Relaxed structures: NaGaAs

In NaGaAs, every As atom was replaced by P, Sb or Bi. Each began in the structure of NaGaAs, and the atoms and the lattice relaxed within its symmetry.

NaGaAs (C2/m), relaxed in PBEsol (VASP):
{"group": "C2/m", "cell": {"a": 9.727, "b": 3.988, "c": 7.221, "beta": 99.71}, "sites": [["As", "4i", 0.1769, 0, 0.7662], ["Ga", "4i", 0.1174, 0.5, 0.9514], ["Na", "4i", 0.1253, 0, 0.3423]]}

NaGaAs (C2/m), relaxed in r2SCAN (VASP):
{"group": "C2/m", "cell": {"a": 9.74, "b": 3.999, "c": 7.208, "beta": 99.66}, "sites": [["As", "4i", 0.1775, 0, 0.7665], ["Ga", "4i", 0.1171, 0.5, 0.9506], ["Na", "4i", 0.1251, 0, 0.3429]]}

NaGaP (C2/m), relaxed in r2SCAN (VASP):
{"group": "C2/m", "cell": {"a": 9.575, "b": 3.865, "c": 6.998, "beta": 100.24}, "sites": [["Ga", "4i", 0.1188, 0.5, 0.949], ["Na", "4i", 0.1261, 0, 0.3431], ["P", "4i", 0.1778, 0, 0.7703]]}

NaGaSb (C2/m), relaxed in r2SCAN (VASP):
{"group": "C2/m", "cell": {"a": 10.155, "b": 4.337, "c": 7.731, "beta": 98.57}, "sites": [["Ga", "4i", 0.1124, 0.5, 0.9536], ["Na", "4i", 0.1298, 0, 0.3457], ["Sb", "4i", 0.1752, 0, 0.768]]}

NaGaBi (C2/m), relaxed in r2SCAN (VASP):
{"group": "C2/m", "cell": {"a": 10.517, "b": 4.471, "c": 7.57, "beta": 98.95}, "sites": [["Bi", "4i", 0.1724, 0, 0.7566], ["Ga", "4i", 0.1105, 0.5, 0.9541], ["Na", "4i", 0.1267, 0, 0.3178]]}

NaGaSb (C2/m), held on the lattice of NaGaAs, relaxed in PBEsol (VASP):
{"group": "C2/m", "cell": {"a": 9.728, "b": 3.993, "c": 7.213, "beta": 99.69}, "sites": [["Ga", "4i", 0.1133, 0.5, 0.9522], ["Na", "4i", 0.1204, 0, 0.3248], ["Sb", "4i", 0.1753, 0, 0.7449]]}

NaGaSb (C2/m), held on the lattice of NaGaAs, relaxed in r2SCAN (VASP):
{"group": "C2/m", "cell": {"a": 9.742, "b": 4.002, "c": 7.204, "beta": 99.66}, "sites": [["Ga", "4i", 0.1125, 0.5, 0.9513], ["Na", "4i", 0.1207, 0, 0.3263], ["Sb", "4i", 0.1757, 0, 0.7461]]}
